Relaxed structures from a DFT study of AlN (P63mc); wurtzite structure, under a constant hydrostatic tension of 2 GPa, in tension along [0001]

They can include metastable forms, forms that only their symmetry keeps from distorting, and reference structures, such as a clean host or a free molecule. Many lattices were held, and may come from another functional.

The crystal (AlN), relaxed in r2SCAN with its tensile strain held at 1% and its other strains free, under a hydrostatic tension of 2 GPa:
{"group": "P6_3mc", "cell": {"a": 3.109, "c": 5.043}, "sites": [["Al", "2b", "1/3", "2/3", 0.9988], ["N", "2b", "1/3", "2/3", 0.3782]]}

The crystal (AlN), relaxed in r2SCAN with its tensile strain held at 2.5% and its other strains free, under a hydrostatic tension of 2 GPa:
{"group": "P6_3mc", "cell": {"a": 3.102, "c": 5.118}, "sites": [["Al", "2b", "1/3", "2/3", 0], ["N", "2b", "1/3", "2/3", 0.377]]}

The crystal (AlN), relaxed in r2SCAN with its tensile strain held at 5% and its other strains free, under a hydrostatic tension of 2 GPa:
{"group": "P6_3mc", "cell": {"a": 3.092, "c": 5.243}, "sites": [["Al", "2b", "1/3", "2/3", 0.0015], ["N", "2b", "1/3", "2/3", 0.3755]]}

The crystal (AlN), relaxed in r2SCAN with its tensile strain held at 7.5% and its other strains free, under a hydrostatic tension of 2 GPa:
{"group": "P6_3mc", "cell": {"a": 3.085, "c": 5.368}, "sites": [["Al", "2b", "1/3", "2/3", 0.0022], ["N", "2b", "1/3", "2/3", 0.3748]]}

The crystal (AlN), relaxed in r2SCAN with its tensile strain held at 10% and its other strains free, under a hydrostatic tension of 2 GPa:
{"group": "P6_3mc", "cell": {"a": 3.079, "c": 5.493}, "sites": [["Al", "2b", "1/3", "2/3", 0.0021], ["N", "2b", "1/3", "2/3", 0.3749]]}

The crystal (AlN), relaxed in r2SCAN with its tensile strain held at 12.5% and its other strains free, under a hydrostatic tension of 2 GPa:
{"group": "P6_3mc", "cell": {"a": 3.077, "c": 5.618}, "sites": [["Al", "2b", "1/3", "2/3", 0.0006], ["N", "2b", "1/3", "2/3", 0.3764]]}

The crystal (AlN), relaxed in r2SCAN with its tensile strain held at 17.5% and its other strains free, under a hydrostatic tension of 2 GPa:
{"group": "P6_3mc", "cell": {"a": 3.081, "c": 5.867}, "sites": [["Al", "2b", "1/3", "2/3", 0.9929], ["N", "2b", "1/3", "2/3", 0.3841]]}

The crystal (AlN), relaxed in r2SCAN with its tensile strain held at 16.25% and its other strains free, under a hydrostatic tension of 2 GPa:
{"group": "P6_3mc", "cell": {"a": 3.079, "c": 5.805}, "sites": [["Al", "2b", "1/3", "2/3", 0.9954], ["N", "2b", "1/3", "2/3", 0.3816]]}

The crystal (AlN), relaxed in r2SCAN with its tensile strain held at 15% and its other strains free, under a hydrostatic tension of 2 GPa:
{"group": "P6_3mc", "cell": {"a": 3.078, "c": 5.742}, "sites": [["Al", "2b", "1/3", "2/3", 0.9975], ["N", "2b", "1/3", "2/3", 0.3795]]}

The crystal (AlN), relaxed in PBEsol with its tensile strain held at 1% and its other strains free, under a hydrostatic tension of 2 GPa:
{"group": "P6_3mc", "cell": {"a": 3.118, "c": 5.054}, "sites": [["Al", "2b", "1/3", "2/3", 0.9987], ["N", "2b", "1/3", "2/3", 0.3783]]}

The crystal (AlN), relaxed in PBEsol with its tensile strain held at 2.5% and its other strains free, under a hydrostatic tension of 2 GPa:
{"group": "P6_3mc", "cell": {"a": 3.11, "c": 5.129}, "sites": [["Al", "2b", "1/3", "2/3", 0], ["N", "2b", "1/3", "2/3", 0.377]]}

The crystal (AlN), relaxed in PBEsol with its tensile strain held at 5% and its other strains free, under a hydrostatic tension of 2 GPa:
{"group": "P6_3mc", "cell": {"a": 3.099, "c": 5.254}, "sites": [["Al", "2b", "1/3", "2/3", 0.0017], ["N", "2b", "1/3", "2/3", 0.3753]]}

The crystal (AlN), relaxed in PBEsol with its tensile strain held at 7.5% and its other strains free, under a hydrostatic tension of 2 GPa:
{"group": "P6_3mc", "cell": {"a": 3.091, "c": 5.379}, "sites": [["Al", "2b", "1/3", "2/3", 0.0026], ["N", "2b", "1/3", "2/3", 0.3744]]}

The crystal (AlN), relaxed in PBEsol with its tensile strain held at 10% and its other strains free, under a hydrostatic tension of 2 GPa:
{"group": "P6_3mc", "cell": {"a": 3.085, "c": 5.504}, "sites": [["Al", "2b", "1/3", "2/3", 0.0027], ["N", "2b", "1/3", "2/3", 0.3743]]}

The crystal (AlN), relaxed in PBEsol with its tensile strain held at 12.5% and its other strains free, under a hydrostatic tension of 2 GPa:
{"group": "P6_3mc", "cell": {"a": 3.082, "c": 5.629}, "sites": [["Al", "2b", "1/3", "2/3", 0.0016], ["N", "2b", "1/3", "2/3", 0.3754]]}

The crystal (AlN), relaxed in PBEsol with its tensile strain held at 17.5% and its other strains free, under a hydrostatic tension of 2 GPa:
{"group": "P6_3mc", "cell": {"a": 3.086, "c": 5.879}, "sites": [["Al", "2b", "1/3", "2/3", 0.9949], ["N", "2b", "1/3", "2/3", 0.3821]]}

The crystal (AlN), relaxed in PBEsol with its tensile strain held at 20% and its other strains free, under a hydrostatic tension of 2 GPa:
{"group": "P6_3mc", "cell": {"a": 3.094, "c": 6.005}, "sites": [["Al", "2b", "1/3", "2/3", 0.9882], ["N", "2b", "1/3", "2/3", 0.3888]]}

The crystal (AlN), relaxed in PBEsol with its tensile strain held at 15% and its other strains free, under a hydrostatic tension of 2 GPa:
{"group": "P6_3mc", "cell": {"a": 3.083, "c": 5.754}, "sites": [["Al", "2b", "1/3", "2/3", 0.9989], ["N", "2b", "1/3", "2/3", 0.3781]]}

The crystal (AlN), relaxed in PBEsol with its tensile strain held at 15.85% and its other strains free, under a hydrostatic tension of 2 GPa:
{"group": "P6_3mc", "cell": {"a": 3.083, "c": 5.797}, "sites": [["Al", "2b", "1/3", "2/3", 0.9977], ["N", "2b", "1/3", "2/3", 0.3793]]}

The crystal (AlN), relaxed in RPBE with its tensile strain held at 1% and its other strains free, under a hydrostatic tension of 2 GPa:
{"group": "P6_3mc", "cell": {"a": 3.151, "c": 5.116}, "sites": [["Al", "2b", "1/3", "2/3", 0.9988], ["N", "2b", "1/3", "2/3", 0.3782]]}

The crystal (AlN), relaxed in RPBE with its tensile strain held at 2.5% and its other strains free, under a hydrostatic tension of 2 GPa:
{"group": "P6_3mc", "cell": {"a": 3.144, "c": 5.192}, "sites": [["Al", "2b", "1/3", "2/3", 0], ["N", "2b", "1/3", "2/3", 0.377]]}

The crystal (AlN), relaxed in RPBE with its tensile strain held at 5% and its other strains free, under a hydrostatic tension of 2 GPa:
{"group": "P6_3mc", "cell": {"a": 3.134, "c": 5.319}, "sites": [["Al", "2b", "1/3", "2/3", 0.0013], ["N", "2b", "1/3", "2/3", 0.3757]]}

The crystal (AlN), relaxed in RPBE with its tensile strain held at 7.5% and its other strains free, under a hydrostatic tension of 2 GPa:
{"group": "P6_3mc", "cell": {"a": 3.127, "c": 5.445}, "sites": [["Al", "2b", "1/3", "2/3", 0.0019], ["N", "2b", "1/3", "2/3", 0.3751]]}

The crystal (AlN), relaxed in RPBE with its tensile strain held at 10% and its other strains free, under a hydrostatic tension of 2 GPa:
{"group": "P6_3mc", "cell": {"a": 3.123, "c": 5.572}, "sites": [["Al", "2b", "1/3", "2/3", 0.0013], ["N", "2b", "1/3", "2/3", 0.3757]]}

The crystal (AlN), relaxed in RPBE with its tensile strain held at 12.5% and its other strains free, under a hydrostatic tension of 2 GPa:
{"group": "P6_3mc", "cell": {"a": 3.121, "c": 5.699}, "sites": [["Al", "2b", "1/3", "2/3", 0.9995], ["N", "2b", "1/3", "2/3", 0.3775]]}

The crystal (AlN), relaxed in RPBE with its tensile strain held at 17.5% and its other strains free, under a hydrostatic tension of 2 GPa:
{"group": "P6_3mc", "cell": {"a": 3.128, "c": 5.952}, "sites": [["Al", "2b", "1/3", "2/3", 0.9896], ["N", "2b", "1/3", "2/3", 0.3874]]}

The crystal (AlN), relaxed in RPBE with its tensile strain held at 16.25% and its other strains free, under a hydrostatic tension of 2 GPa:
{"group": "P6_3mc", "cell": {"a": 3.124, "c": 5.888}, "sites": [["Al", "2b", "1/3", "2/3", 0.9931], ["N", "2b", "1/3", "2/3", 0.3839]]}

The crystal (AlN), relaxed in RPBE with its tensile strain held at 15% and its other strains free, under a hydrostatic tension of 2 GPa:
{"group": "P6_3mc", "cell": {"a": 3.122, "c": 5.825}, "sites": [["Al", "2b", "1/3", "2/3", 0.9956], ["N", "2b", "1/3", "2/3", 0.3814]]}

The crystal (AlN), relaxed in RPBE with its tensile strain held at 14.26% and its other strains free, under a hydrostatic tension of 2 GPa:
{"group": "P6_3mc", "cell": {"a": 3.121, "c": 5.788}, "sites": [["Al", "2b", "1/3", "2/3", 0.9969], ["N", "2b", "1/3", "2/3", 0.3801]]}
